Relaxed point defects in Cu2MgSnSe4 (I-42m)

Each is one defect in a periodic cell, named by the atoms that it adds and removes. Nearby atoms may have rearranged, and its site needn't be the most stable one. Unless it was free, the lattice is the bulk crystal's, which may come from another functional.

Cu in place of one Sn atom (Cu13Mg6Se24Sn5, charge -3), relaxed in r2SCAN:
48
Lattice="2.8996 -8.6989 -5.7113 2.8996 8.6989 -5.7113 8.6989 -2.8996 5.7113" pbc="T T T"
Mg 5.791 -0.005 -11.343
Cu 5.728 -2.869 -8.479
Cu 8.645 0.051 -8.512
Cu 5.872 2.853 -8.507
Se 7.263 -4.353 -7.28
Se 10.139 -1.451 -7.281
Se 4.353 4.326 -7.266
Se 4.435 -1.35 -7.195
Se 7.172 1.365 -7.191
Mg 3.004 -2.787 -5.767
Mg 8.606 2.791 -5.752
Sn 5.795 -5.766 -5.716
Cu 5.792 0.009 -5.733
Sn 5.796 5.803 -5.708
Mg 8.599 -2.81 -5.642
Mg 2.986 2.798 -5.637
Se 7.252 -7.267 -4.189
Se 4.336 -4.339 -4.15
Se 10.137 -4.307 -4.161
Se 7.148 -1.362 -4.245
Se 4.429 1.353 -4.234
Se 13.037 -1.425 -4.109
Se 10.144 1.439 -4.14
Se 7.248 4.329 -4.146
Se 4.353 7.228 -4.096
Cu 8.688 -5.787 -2.876
Cu 5.88 -2.879 -2.923
Cu 8.646 -0.081 -2.918
Cu 2.938 0.07 -2.903
Cu 5.731 2.843 -2.924
Cu 8.691 5.796 -2.858
Cu 11.65 -2.941 -2.799
Se 10.175 -7.205 -1.558
Se 4.341 -1.48 -1.612
Se 10.158 -1.448 -1.562
Se 7.257 1.446 -1.626
Se 7.212 -4.387 -1.539
Se 1.43 1.432 -1.526
Se 10.16 4.349 -1.533
Mg 5.795 -0.002 -0.076
Sn 8.705 -8.691 -0.011
Sn 8.708 -2.917 -0.028
Sn 8.666 2.876 0.015
Se 7.241 -1.439 1.54
Se 10.18 1.441 1.55
Se 10.152 -4.343 1.573
Cu 8.714 -5.812 2.858
Cu 8.707 0.012 2.857

Cu in place of one Sn atom (Cu13Mg6Se24Sn5, charge -2, atomic moments summing to 0.9 μB), relaxed in r2SCAN:
48
Lattice="2.8996 -8.6989 -5.7113 2.8996 8.6989 -5.7113 8.6989 -2.8996 5.7113" pbc="T T T"
Mg 5.797 -0.002 -11.36
Cu 5.725 -2.87 -8.492
Cu 8.647 0.066 -8.521
Cu 5.878 2.856 -8.521
Se 7.254 -4.354 -7.291
Se 10.133 -1.434 -7.277
Se 4.366 4.321 -7.268
Se 4.425 -1.36 -7.191
Se 7.169 1.37 -7.182
Mg 2.983 -2.808 -5.765
Sn 5.793 -5.78 -5.719
Mg 8.593 -2.803 -5.659
Cu 5.799 0.001 -5.729
Mg 2.992 2.791 -5.656
Mg 8.615 2.81 -5.75
Sn 5.792 5.797 -5.696
Se 7.253 -7.26 -4.185
Se 4.345 -4.343 -4.159
Se 10.132 -4.309 -4.165
Se 7.133 -1.348 -4.224
Se 4.451 1.334 -4.226
Se 13.039 -1.427 -4.117
Se 10.149 1.441 -4.141
Se 7.245 4.336 -4.139
Se 4.353 7.236 -4.102
Cu 8.689 -5.784 -2.875
Cu 5.873 -2.874 -2.917
Cu 8.647 -0.077 -2.912
Cu 2.948 0.063 -2.896
Cu 5.732 2.839 -2.914
Cu 11.645 -2.945 -2.805
Cu 11.621 2.883 -2.849
Cu 8.686 5.804 -2.847
Se 10.16 -7.218 -1.562
Se 7.217 -4.374 -1.55
Se 4.334 -1.49 -1.594
Se 10.151 -1.459 -1.568
Se 7.266 1.456 -1.604
Se 1.439 1.433 -1.549
Se 10.16 4.348 -1.542
Mg 5.795 -0.006 -0.064
Sn 8.705 -8.69 -0.005
Sn 8.698 -2.92 -0.017
Sn 8.682 2.891 0.015
Se 7.242 -1.444 1.544
Se 10.179 1.435 1.546
Se 10.15 -4.343 1.57
Cu 8.703 0.014 2.857

Mg in place of one Se atom (Cu12Mg7Se23Sn6, charge +2), relaxed in r2SCAN:
48
Lattice="2.8996 -8.6989 -5.7113 2.8996 8.6989 -5.7113 8.6989 -2.8996 5.7113" pbc="T T T"
Cu 5.76 -2.879 -8.492
Mg 7.311 1.444 -8.447
Se 7.24 -4.363 -7.278
Se 10.189 -1.569 -7.173
Se 4.363 -1.481 -7.15
Se 4.257 4.412 -7.211
Sn 6.017 0.197 -5.991
Sn 5.773 -5.828 -5.815
Mg 2.924 -2.902 -5.6
Mg 8.621 -2.943 -5.595
Mg 2.887 2.876 -5.628
Se 4.408 1.374 -4.263
Se 7.143 -1.413 -4.213
Se 10.136 -4.36 -4.082
Se 13.049 -1.554 -4.145
Se 10.088 1.293 -4.089
Se 7.075 4.323 -4.086
Se 4.28 7.282 -4.128
Se 7.176 -7.168 -4.009
Se 4.427 -4.477 -3.99
Cu 6.21 -9.129 -3.173
Cu 2.491 -5.485 -3.152
Cu 2.934 -0.02 -2.969
Cu 11.501 2.861 -2.919
Cu 11.633 -2.981 -2.752
Cu 5.825 -2.852 -2.786
Cu 8.556 -0.102 -2.806
Cu 5.688 2.778 -2.821
Cu 8.736 -5.753 -2.701
Se 4.341 -1.403 -1.58
Se 10.205 -1.406 -1.608
Se 1.463 1.394 -1.645
Se 10.051 4.281 -1.596
Se 10.195 -7.262 -1.525
Se 7.247 -4.308 -1.455
Se 7.185 1.411 -1.536
Sn 8.711 -8.681 0
Sn 2.929 -2.859 -0.029
Sn 8.798 -2.797 -0.04
Sn 8.622 2.85 0.044
Mg 5.768 -0.006 0.072
Mg 6.468 -5.111 0.845
Se 10.074 -4.36 1.581
Se 7.255 -1.471 1.577
Se 10.142 1.47 1.591
Cu 5.754 -2.949 2.764
Cu 8.714 -0.007 2.856
Mg 8.657 -2.947 5.581

Mg in place of one Se atom (Cu12Mg7Se23Sn6, charge -2), loosely relaxed in r2SCAN:
48
Lattice="2.8996 -8.6989 -5.7113 2.8996 8.6989 -5.7113 8.6989 -2.8996 5.7113" pbc="T T T"
Se 7.143 -0.895 -9.451
Cu 5.79 -2.702 -8.489
Mg 6.768 1.482 -8.236
Se 7.292 -4.299 -7.421
Se 10.203 -1.564 -7.396
Se 4.163 -1.564 -7.112
Se 4.367 4.311 -7.1
Sn 5.879 -5.807 -5.823
Mg 8.637 -2.83 -5.762
Sn 5.73 0.181 -5.843
Sn 11.515 -0.056 -5.707
Mg 2.935 8.658 -5.696
Mg 2.88 2.854 -5.614
Sn 5.836 5.708 -5.21
Se 7.401 -7.213 -4.267
Se 7.573 3.865 -4.334
Se 10.158 -4.268 -4.215
Se 7.139 -1.43 -4.23
Se 10.039 1.435 -4.182
Se 4.411 -4.407 -4.104
Se 13.081 -1.541 -4.094
Se 4.224 1.369 -4.033
Cu 2.346 -5.252 -3.351
Cu 5.834 2.855 -2.977
Cu 8.704 5.557 -3.003
Cu 8.777 -5.762 -2.898
Cu 8.632 -0.067 -2.896
Cu 5.792 -2.86 -2.795
Cu 11.612 2.7 -2.84
Cu 11.583 -2.937 -2.745
Cu 2.86 -0.134 -2.705
Cu 6.126 -8.299 -2.48
Se 10.119 -7.283 -1.559
Se 7.301 -4.354 -1.62
Se 7.243 1.413 -1.556
Se 1.407 1.451 -1.576
Se 10.139 -1.424 -1.544
Se 10.21 4.272 -1.534
Se 4.271 -1.597 -1.434
Mg 5.897 -6.271 -0.52
Mg 5.816 -0.117 -0.074
Sn 8.719 -2.958 -0.007
Sn 8.676 2.884 -0.002
Mg 11.501 -5.896 0.109
Se 10.092 -4.412 1.646
Se 7.252 -1.511 1.559
Se 10.169 1.533 1.603
Cu 8.687 0.014 2.806

Mg in place of one Se atom (Cu12Mg7Se23Sn6, charge +1, atomic moments summing to 0.7 μB), loosely relaxed in r2SCAN:
48
Lattice="2.8996 -8.6989 -5.7113 2.8996 8.6989 -5.7113 8.6989 -2.8996 5.7113" pbc="T T T"
Se 7.145 -1.36 -9.795
Mg 6.996 1.179 -8.536
Cu 5.756 -2.866 -8.448
Se 7.247 -4.363 -7.271
Se 10.161 -1.592 -7.233
Se 4.232 4.426 -7.229
Se 4.35 -1.5 -7.079
Sn 6.013 0.183 -5.924
Sn 5.773 -5.822 -5.799
Sn 11.615 -0.017 -5.683
Mg 2.897 -2.932 -5.585
Mg 8.641 -2.932 -5.622
Mg 2.913 2.894 -5.621
Se 7.18 -1.423 -4.188
Se 4.391 1.375 -4.222
Se 10.176 -4.316 -4.087
Se 13.202 -1.61 -4.059
Se 10.006 1.343 -4.13
Se 7.113 4.239 -4.135
Se 7.221 -7.159 -4.047
Se 4.429 -4.437 -4.011
Cu 6.225 -9.076 -3.199
Cu 2.505 -5.414 -3.163
Cu 2.92 -0.043 -2.957
Cu 8.628 5.714 -2.979
Cu 11.459 2.842 -2.941
Cu 5.818 -2.837 -2.798
Cu 8.567 -0.071 -2.784
Cu 5.705 2.78 -2.8
Cu 8.768 -5.74 -2.74
Cu 11.679 -2.965 -2.71
Se 4.351 -1.406 -1.568
Se 10.235 -1.375 -1.61
Se 1.463 1.409 -1.65
Se 10.059 4.295 -1.583
Se 10.188 -7.243 -1.533
Se 7.292 -4.272 -1.51
Se 7.19 1.415 -1.498
Sn 8.818 -2.779 -0.051
Sn 2.92 -2.866 0.003
Mg 5.768 -0.01 0.081
Sn 8.645 2.868 0.055
Mg 6.484 -5.098 0.746
Se 10.058 -4.364 1.584
Se 7.254 -1.486 1.575
Se 10.155 1.475 1.604
Cu 8.688 0.003 2.857
Mg 8.679 -2.951 5.565

Mg in place of one Se atom (Cu12Mg7Se23Sn6, charge -1, atomic moments summing to 0.4 μB), loosely relaxed in r2SCAN:
48
Lattice="2.8996 -8.6989 -5.7113 2.8996 8.6989 -5.7113 8.6989 -2.8996 5.7113" pbc="T T T"
Se 6.94 -0.835 -9.422
Cu 5.733 -2.742 -8.424
Mg 6.977 1.485 -8.246
Se 7.273 -4.297 -7.393
Se 10.187 -1.579 -7.321
Se 4.323 4.311 -7.151
Se 4.198 -1.496 -7.058
Sn 5.848 -5.815 -5.854
Sn 5.869 0.169 -5.834
Mg 8.63 -2.886 -5.703
Sn 11.518 -0.017 -5.712
Mg 2.832 -2.981 -5.578
Mg 2.885 2.854 -5.623
Sn 5.738 5.803 -5.32
Se 7.416 -7.185 -4.257
Se 10.162 -4.298 -4.171
Se 7.162 -1.465 -4.185
Se 10.01 1.421 -4.195
Se 7.441 4.068 -4.186
Se 4.415 -4.46 -4.078
Se 13.002 -1.514 -4.132
Se 4.307 1.377 -4.1
Cu 2.389 -5.34 -3.304
Cu 6.239 -8.857 -3.16
Cu 8.634 -0.075 -2.869
Cu 11.564 2.714 -2.857
Cu 5.801 2.849 -2.902
Cu 8.743 5.642 -2.9
Cu 8.801 -5.777 -2.822
Cu 5.795 -2.901 -2.805
Cu 2.92 -0.14 -2.829
Cu 11.583 -2.938 -2.733
Se 7.289 -4.376 -1.597
Se 1.455 1.415 -1.642
Se 7.249 1.423 -1.551
Se 10.159 -7.3 -1.541
Se 4.298 -1.579 -1.489
Se 10.13 -1.437 -1.528
Se 10.205 4.265 -1.527
Mg 5.788 -5.936 -0.22
Mg 5.828 -0.122 -0.087
Sn 8.718 -2.954 0.009
Sn 8.682 2.881 0.017
Se 10.074 -4.422 1.646
Se 7.256 -1.499 1.562
Se 10.181 1.527 1.613
Cu 8.707 -0.001 2.802
Mg 8.677 -2.854 5.657

Mg in place of one Cu atom (Cu11Mg7Se24Sn6, charge +1), relaxed in r2SCAN:
48
Lattice="2.8996 -8.6989 -5.7113 2.8996 8.6989 -5.7113 8.6989 -2.8996 5.7113" pbc="T T T"
Cu 5.8 -2.914 -8.56
Se 7.26 -4.352 -7.29
Se 10.139 -1.467 -7.297
Se 4.369 -1.435 -7.306
Se 7.325 1.383 -7.193
Se 4.287 4.411 -7.191
Sn 5.831 -5.827 -5.761
Mg 8.694 -2.901 -5.703
Sn 5.772 -0.035 -5.66
Mg 8.742 2.916 -5.645
Se 4.418 -4.27 -4.229
Se 12.981 -1.523 -4.232
Se 7.243 -7.244 -4.145
Se 10.133 -4.357 -4.146
Se 7.265 -1.444 -4.125
Se 10.17 1.424 -4.115
Se 4.359 1.455 -4.12
Se 7.246 4.347 -4.125
Se 4.33 7.245 -4.149
Cu 5.816 -8.732 -2.908
Mg 2.906 -5.8 -2.861
Cu 8.685 -5.799 -2.856
Cu 2.89 0.003 -2.86
Cu 5.839 -2.87 -2.806
Cu 11.562 -2.931 -2.83
Cu 8.703 -0.002 -2.83
Cu 5.815 2.892 -2.84
Se 10.14 -7.26 -1.593
Se 7.249 -4.363 -1.552
Se 10.156 -1.452 -1.553
Se 4.348 -1.442 -1.573
Se 7.255 1.445 -1.563
Se 1.44 1.453 -1.59
Se 10.132 4.328 -1.594
Sn 8.657 -8.677 -0.054
Mg 11.573 -5.764 -0.061
Sn 2.943 -2.864 0.038
Sn 8.691 -2.895 -0.001
Mg 5.808 0.002 0.006
Sn 8.689 2.902 -0.001
Mg 11.556 -0.015 0.064
Se 10.157 -4.345 1.549
Se 7.246 -1.457 1.566
Se 10.124 1.468 1.587
Cu 8.692 -5.774 2.816
Cu 5.799 -2.9 2.848
Cu 8.69 -0.007 2.841
Mg 8.71 -2.945 5.652

Sn in place of one Se atom (Cu12Mg6Se23Sn7, charge -2), loosely relaxed in r2SCAN:
48
Lattice="2.8996 -8.6989 -5.7113 2.8996 8.6989 -5.7113 8.6989 -2.8996 5.7113" pbc="T T T"
Mg 5.801 0.033 -11.254
Se 7.147 -0.918 -9.303
Cu 5.733 -2.745 -8.444
Sn 7.159 1.417 -7.696
Se 7.236 -4.343 -7.383
Se 10.199 -1.68 -7.414
Se 4.32 4.248 -7.333
Se 4.111 -1.519 -7.148
Sn 5.808 -5.773 -5.772
Mg 8.63 -2.891 -5.77
Sn 11.495 -0.125 -5.773
Sn 5.726 0.015 -5.768
Mg 2.938 2.881 -5.707
Sn 5.529 5.84 -5.527
Se 7.444 -7.128 -4.264
Se 7.291 4.18 -4.297
Se 10.177 -4.272 -4.207
Se 4.441 -4.23 -4.206
Se 7.202 -1.492 -4.176
Se 10.152 1.409 -4.156
Se 13.021 -1.367 -4.113
Se 4.263 1.384 -4.09
Cu 2.856 -5.575 -3.111
Cu 6.296 -8.618 -2.875
Cu 8.659 -0.033 -2.914
Cu 5.804 2.864 -2.933
Cu 8.832 -5.731 -2.836
Cu 11.611 -2.864 -2.833
Cu 11.573 2.86 -2.783
Cu 5.837 -2.883 -2.746
Cu 2.884 -0.085 -2.741
Se 10.123 -7.323 -1.57
Se 7.32 -4.364 -1.562
Se 10.132 -1.424 -1.557
Se 7.269 1.449 -1.594
Se 4.325 -1.538 -1.481
Se 1.414 1.41 -1.519
Se 10.213 4.366 -1.475
Mg 5.905 -5.916 -0.084
Mg 5.831 -0.068 -0.081
Sn 8.743 -2.912 0.008
Sn 8.703 2.895 -0.007
Mg 11.436 -5.883 0.078
Se 10.096 -4.369 1.648
Se 7.273 -1.47 1.552
Se 10.208 1.509 1.577
Cu 5.857 -3.103 2.685
Cu 8.756 -0.003 2.823

Sn in place of one Se atom (Cu12Mg6Se23Sn7, charge -1, atomic moments summing to 0.7 μB), loosely relaxed in r2SCAN:
48
Lattice="2.8996 -8.6989 -5.7113 2.8996 8.6989 -5.7113 8.6989 -2.8996 5.7113" pbc="T T T"
Mg 5.786 0.052 -11.337
Se 7.127 -0.943 -9.397
Cu 5.744 -2.748 -8.452
Sn 7.206 1.394 -7.712
Se 7.245 -4.331 -7.379
Se 10.215 -1.598 -7.333
Se 4.338 4.238 -7.292
Se 4.139 -1.512 -7.152
Sn 5.813 -5.771 -5.788
Sn 5.739 0.006 -5.753
Sn 11.521 -0.036 -5.752
Mg 8.628 -2.895 -5.739
Mg 2.92 2.869 -5.674
Sn 5.569 5.828 -5.496
Se 7.45 -7.127 -4.286
Se 4.436 -4.269 -4.184
Se 10.176 -4.284 -4.199
Se 7.192 -1.493 -4.158
Se 12.978 -1.41 -4.154
Se 10.095 1.412 -4.17
Se 7.303 4.23 -4.216
Se 4.28 1.378 -4.087
Cu 2.797 -5.59 -3.14
Cu 6.307 -8.697 -3.009
Cu 8.652 -0.049 -2.891
Cu 5.799 2.861 -2.918
Cu 8.819 -5.738 -2.835
Cu 5.818 -2.891 -2.751
Cu 11.59 -2.88 -2.816
Cu 2.886 -0.093 -2.759
Cu 11.575 2.786 -2.818
Se 10.139 -7.304 -1.57
Se 7.323 -4.35 -1.566
Se 1.431 1.427 -1.553
Se 7.27 1.448 -1.592
Se 4.3 -1.553 -1.474
Se 10.135 -1.426 -1.544
Se 10.225 4.318 -1.504
Mg 5.877 -5.818 -0.065
Mg 5.838 -0.082 -0.095
Sn 8.741 -2.91 0.022
Sn 8.698 2.892 -0.003
Mg 11.467 -5.859 0.084
Se 7.272 -1.46 1.559
Se 10.202 1.52 1.582
Se 10.088 -4.383 1.652
Cu 5.872 -3.049 2.771
Cu 8.755 0.008 2.813

Sn in place of one Cu atom (Cu11Mg6Se24Sn7, charge +3), loosely relaxed in r2SCAN:
48
Lattice="2.8996 -8.6989 -5.7113 2.8996 8.6989 -5.7113 8.6989 -2.8996 5.7113" pbc="T T T"
Cu 5.812 -2.918 -8.567
Se 7.254 -4.333 -7.286
Se 4.385 -1.453 -7.314
Se 10.13 -1.48 -7.299
Se 7.345 1.364 -7.198
Se 4.25 4.436 -7.176
Sn 5.883 -5.887 -5.809
Mg 8.701 -2.914 -5.69
Sn 5.708 -0.072 -5.612
Se 4.462 -4.226 -4.234
Se 12.926 -1.582 -4.239
Se 7.273 -7.229 -4.134
Se 10.161 -4.352 -4.145
Se 7.269 -1.447 -4.121
Se 10.139 1.404 -4.115
Se 4.362 1.464 -4.087
Se 7.232 4.326 -4.097
Se 4.341 7.236 -4.14
Cu 5.855 -8.739 -2.936
Sn 2.887 -5.794 -2.883
Cu 8.72 -5.787 -2.85
Cu 2.868 0.013 -2.865
Cu 11.539 -2.955 -2.778
Cu 5.858 -2.843 -2.78
Cu 8.683 -0.009 -2.813
Cu 5.805 2.899 -2.792
Se 10.163 -7.274 -1.621
Se 7.265 -4.362 -1.565
Se 4.343 -1.418 -1.585
Se 1.423 1.469 -1.608
Se 7.261 1.452 -1.562
Se 10.128 4.33 -1.591
Se 10.133 -1.459 -1.548
Sn 8.611 -8.624 -0.108
Mg 11.517 -5.724 -0.095
Mg 0.066 -0.086 -0.095
Sn 8.676 -2.892 0.008
Mg 5.829 0.006 0.005
Sn 8.697 2.893 -0.004
Mg 5.878 -5.722 0.093
Sn 3.013 -2.825 0.081
Mg 11.51 -0.082 0.103
Se 10.142 -4.343 1.552
Se 7.24 -1.461 1.568
Se 10.146 1.484 1.579
Cu 8.656 -5.767 2.791
Cu 5.794 -2.908 2.829
Cu 8.701 0 2.787

Sn in place of one Cu atom (Cu11Mg6Se24Sn7, charge +2, atomic moments summing to 0.8 μB), relaxed in r2SCAN:
48
Lattice="2.8996 -8.6989 -5.7113 2.8996 8.6989 -5.7113 8.6989 -2.8996 5.7113" pbc="T T T"
Cu 5.821 -2.906 -8.566
Se 7.282 -4.34 -7.319
Se 10.122 -1.49 -7.318
Se 4.395 -1.423 -7.322
Se 7.432 1.293 -7.096
Se 4.183 4.494 -7.103
Sn 5.873 -5.839 -5.814
Mg 8.697 -2.912 -5.7
Sn 5.759 -0.082 -5.608
Se 4.521 -4.143 -4.322
Se 12.863 -1.642 -4.317
Se 7.247 -7.229 -4.153
Se 10.126 -4.371 -4.143
Se 7.295 -1.457 -4.094
Se 4.374 1.446 -4.101
Se 10.185 1.401 -4.093
Se 7.228 4.344 -4.119
Se 4.318 7.277 -4.146
Cu 5.852 -8.738 -2.936
Sn 2.904 -5.801 -2.873
Cu 2.878 0.009 -2.862
Cu 8.691 -5.804 -2.847
Cu 11.517 -2.96 -2.786
Cu 5.863 -2.853 -2.762
Cu 8.707 -0.003 -2.808
Cu 5.824 2.882 -2.827
Se 10.141 -7.281 -1.611
Se 4.337 -1.434 -1.575
Se 7.261 1.445 -1.559
Se 1.436 1.471 -1.609
Se 10.11 4.327 -1.613
Se 7.253 -4.38 -1.542
Se 10.148 -1.453 -1.528
Sn 8.609 -8.663 -0.102
Mg 11.536 -5.721 -0.125
Sn 8.676 -2.895 0.007
Mg 5.81 0.007 0
Sn 8.69 2.899 -0.001
Mg 5.884 -5.754 0.129
Sn 2.958 -2.822 0.08
Mg 11.517 -0.057 0.129
Se 10.161 -4.34 1.54
Se 7.235 -1.457 1.562
Se 10.125 1.492 1.604
Cu 8.683 -5.748 2.791
Cu 5.792 -2.903 2.825
Cu 8.69 -0.006 2.805
Mg 8.731 -2.97 5.592

Sn in place of one Mg atom (Cu12Mg5Se24Sn7, charge +1, atomic moments summing to 0.8 μB), relaxed in r2SCAN:
48
Lattice="2.8996 -8.6989 -5.7113 2.8996 8.6989 -5.7113 8.6989 -2.8996 5.7113" pbc="T T T"
Cu 5.778 -2.925 -8.521
Cu 5.806 2.915 -8.541
Se 7.286 -4.341 -7.28
Se 10.166 -1.456 -7.272
Se 4.347 -1.444 -7.277
Se 7.246 1.437 -7.285
Se 4.335 4.351 -7.27
Sn 2.919 -8.671 -5.706
Sn 5.848 -5.751 -5.697
Mg 2.901 -2.894 -5.709
Mg 8.705 -2.882 -5.696
Sn 5.803 -0.003 -5.713
Se 4.345 -4.354 -4.151
Se 4.371 1.456 -4.155
Se 7.245 -7.255 -4.15
Se 10.136 -4.352 -4.138
Se 7.236 -1.451 -4.147
Se 10.113 1.459 -4.133
Se 7.259 4.32 -4.145
Se 12.931 -1.351 -4.041
Se 4.441 7.137 -4.043
Cu 8.681 -5.802 -2.855
Cu 5.802 -2.913 -2.867
Cu 2.935 -0.024 -2.894
Cu 8.675 -0.013 -2.855
Cu 5.816 2.887 -2.85
Cu 5.822 -8.698 -2.835
Cu 11.561 -2.917 -2.825
Se 1.561 1.552 -1.707
Se 10.072 4.268 -1.651
Se 10.146 -7.24 -1.569
Se 7.243 -4.352 -1.572
Se 4.353 -1.467 -1.578
Se 10.131 -1.447 -1.557
Se 7.233 1.426 -1.568
Sn 8.645 -8.634 -0.023
Mg 5.798 -5.804 -0.016
Sn 2.95 -2.953 -0.029
Sn 8.688 -2.906 -0.012
Mg 5.788 -0.016 0.001
Mg 11.592 -0.011 0.011
Sn 8.643 2.86 0.024
Se 10.143 -4.344 1.557
Se 7.25 -1.454 1.559
Se 10.149 1.46 1.564
Cu 8.715 -5.814 2.826
Cu 5.785 -2.894 2.82
Cu 8.671 0.024 2.83

Sn in place of one Mg atom (Cu24Mg11Se48Sn13, charge +2), relaxed in r2SCAN:
96
Lattice="-8.6989 -8.6989 -5.7113 8.6989 -8.6989 -5.7113 5.7993 -5.7993 11.4226" pbc="T T T"
Cu 0.001 -14.488 -8.533
Se 1.441 -15.953 -7.264
Se -1.469 -13.043 -7.275
Se 4.355 -13.036 -7.284
Sn -5.749 -11.647 -5.774
Mg 2.891 -20.285 -5.711
Mg 2.896 -14.497 -5.702
Sn 0.009 -11.607 -5.71
Sn 5.75 -11.642 -5.642
Se -1.441 -10.155 -4.151
Se 1.451 -18.844 -4.132
Se -1.449 -15.947 -4.126
Se 4.359 -15.936 -4.136
Se 7.265 -13.05 -4.126
Se -4.354 -13.034 -4.123
Se 1.454 -13.048 -4.139
Se -7.22 -10.167 -4.101
Se 4.339 -10.132 -4.126
Se -4.338 -7.26 -4.13
Se 1.441 -7.248 -4.14
Se 7.224 -7.225 -4.097
Cu 2.904 -17.383 -2.859
Cu 0.004 -14.493 -2.852
Cu -2.887 -11.591 -2.858
Cu -0.006 -8.698 -2.856
Cu 2.882 -5.794 -2.865
Cu 5.805 -14.494 -2.834
Cu 2.892 -11.596 -2.846
Cu 8.698 -11.595 -2.823
Cu -5.789 -8.686 -2.826
Cu 5.787 -8.703 -2.819
Cu -2.898 -5.806 -2.837
Se 4.365 -18.839 -1.578
Se 1.45 -15.947 -1.568
Se 7.267 -15.94 -1.563
Se 4.337 -13.051 -1.562
Se -1.452 -13.048 -1.578
Se -4.345 -10.157 -1.572
Se 1.449 -10.138 -1.574
Se -1.456 -7.264 -1.563
Se 4.342 -7.227 -1.567
Se 1.429 -4.348 -1.583
Se 7.254 -10.142 -1.547
Sn 2.852 -20.248 -0.062
Mg 5.801 -17.368 0.001
Sn 2.892 -14.503 0
Sn 8.697 -14.48 0.004
Mg 0.001 -11.594 -0.014
Mg 5.786 -11.607 0.008
Sn -2.913 -8.695 0.006
Sn 2.904 -8.709 -0.004
Sn 8.695 -8.696 0.029
Mg -0.002 -5.823 0.002
Mg 5.803 -5.805 0.017
Se 1.457 -18.85 1.578
Se 7.234 -18.842 1.582
Se 10.145 -15.959 1.561
Se 4.352 -15.934 1.571
Se -4.346 -13.05 1.55
Se 1.454 -13.029 1.567
Se 7.247 -13.048 1.575
Se -1.443 -10.142 1.566
Se 4.351 -10.144 1.571
Se 1.463 -7.252 1.562
Cu 2.905 -17.381 2.848
Cu 0.011 -14.504 2.814
Cu 11.588 -14.484 2.817
Cu -2.908 -11.592 2.828
Cu 8.69 -17.39 2.865
Cu 5.794 -14.487 2.863
Cu 2.91 -11.588 2.859
Cu 8.689 -11.597 2.854
Cu 0.004 -8.684 2.85
Cu 5.795 -8.699 2.858
Cu 2.902 -5.801 2.853
Se 1.455 -15.93 4.13
Se 7.236 -15.948 4.14
Se 10.141 -13.06 4.131
Se -1.421 -13.025 4.096
Se 4.356 -13.03 4.148
Se 1.436 -10.156 4.124
Se 7.246 -10.147 4.141
Se 4.35 -7.246 4.133
Se 1.462 -4.349 4.139
Sn -2.899 -14.493 5.71
Mg 2.931 -14.494 5.709
Mg 8.671 -14.497 5.709
Sn 5.807 -11.589 5.714
Mg 2.901 -8.695 5.694
Mg 8.698 -8.7 5.698
Sn 5.799 -5.799 5.687
Sn 0.05 -11.548 5.774
Se 4.329 -10.15 7.281
Se 7.243 -7.247 7.262
Cu 5.794 -8.697 8.537
Se 4.319 -7.266 9.812

One Cu vacancy (Cu23Mg12Se48Sn12, charge -1), relaxed in r2SCAN:
95
Lattice="-8.6989 -8.6989 -5.7113 8.6989 -8.6989 -5.7113 5.7993 -5.7993 11.4226" pbc="T T T"
Mg -0.044 -17.352 -11.374
Se -1.424 -15.869 -9.817
Se 1.366 -15.92 -7.321
Se -1.371 -13.074 -7.321
Se 4.331 -13.038 -7.291
Mg -2.854 -14.454 -5.761
Mg 2.85 -14.538 -5.763
Mg 2.899 -20.294 -5.708
Sn 0.034 -17.381 -5.738
Sn -5.803 -11.585 -5.697
Sn -0.035 -11.615 -5.739
Sn 5.789 -11.608 -5.718
Mg -2.905 -8.696 -5.708
Mg 2.898 -8.706 -5.714
Se 4.337 -15.941 -4.156
Se -4.341 -13.052 -4.156
Se 1.448 -13.042 -4.168
Se -4.354 -7.249 -4.154
Se 7.249 -13.046 -4.142
Se 4.35 -10.158 -4.144
Se -7.241 -10.128 -4.133
Se -1.439 -10.137 -4.147
Se 1.459 -7.239 -4.139
Cu 2.895 -17.398 -2.853
Cu -0.004 -14.49 -2.877
Cu 5.79 -14.5 -2.857
Cu -2.899 -11.591 -2.863
Cu 2.884 -11.602 -2.863
Cu 8.697 -11.58 -2.854
Cu 5.836 -8.677 -2.923
Cu -2.912 -5.794 -2.856
Cu 0.004 -8.686 -2.848
Cu -5.822 -8.649 -2.795
Cu 2.914 -5.787 -2.848
Se 7.234 -15.952 -1.557
Se 1.444 -15.937 -1.573
Se -1.45 -13.046 -1.569
Se 4.341 -13.047 -1.567
Se -4.348 -10.144 -1.566
Se 1.454 -10.14 -1.561
Se 7.244 -10.137 -1.56
Se 4.367 -7.255 -1.579
Se -1.456 -7.245 -1.559
Se 1.454 -4.344 -1.555
Se 4.336 -18.844 -1.55
Mg 0.008 -17.399 -0.002
Mg 5.835 -17.447 0.045
Sn -2.897 -14.491 0.005
Sn 2.908 -14.512 0.004
Sn 8.697 -14.504 -0.003
Mg 0.002 -11.596 0.001
Mg 5.804 -11.596 -0.009
Sn -2.906 -8.699 0.006
Sn 2.912 -8.685 -0.003
Mg 0 -5.797 0.005
Se 7.25 -7.252 1.544
Se 7.221 -18.922 1.606
Se 1.458 -18.84 1.556
Se 4.341 -15.968 1.578
Se -1.441 -15.941 1.568
Se 10.151 -15.941 1.569
Se 7.244 -13.055 1.561
Se -4.345 -13.043 1.574
Se 1.458 -13.046 1.564
Se 10.141 -10.153 1.566
Se -1.452 -10.148 1.572
Se 4.355 -10.146 1.565
Se 1.453 -7.248 1.572
Cu 8.657 -17.416 2.792
Cu 5.806 -8.686 2.849
Cu 2.919 -17.438 2.92
Cu 0.004 -14.484 2.867
Cu 5.793 -14.51 2.857
Cu 11.597 -14.492 2.868
Cu -2.898 -11.594 2.882
Cu 2.905 -11.592 2.86
Cu 8.689 -11.598 2.855
Cu -0.003 -8.695 2.867
Cu 2.905 -5.789 2.858
Se 1.445 -15.95 4.147
Se 4.356 -13.045 4.147
Se 7.244 -10.145 4.143
Se 4.354 -7.244 4.15
Se 1.443 -4.347 4.145
Se 7.25 -15.953 4.154
Se -1.442 -13.046 4.169
Se 10.14 -13.041 4.15
Se 1.451 -10.152 4.151
Sn -0.021 -11.564 5.741
Sn 5.801 -11.595 5.717
Sn 11.617 -11.631 5.735
Mg 2.896 -8.698 5.711
Se 4.353 -10.144 7.285
Cu 5.805 -8.687 8.577
Se 4.352 -7.245 9.873
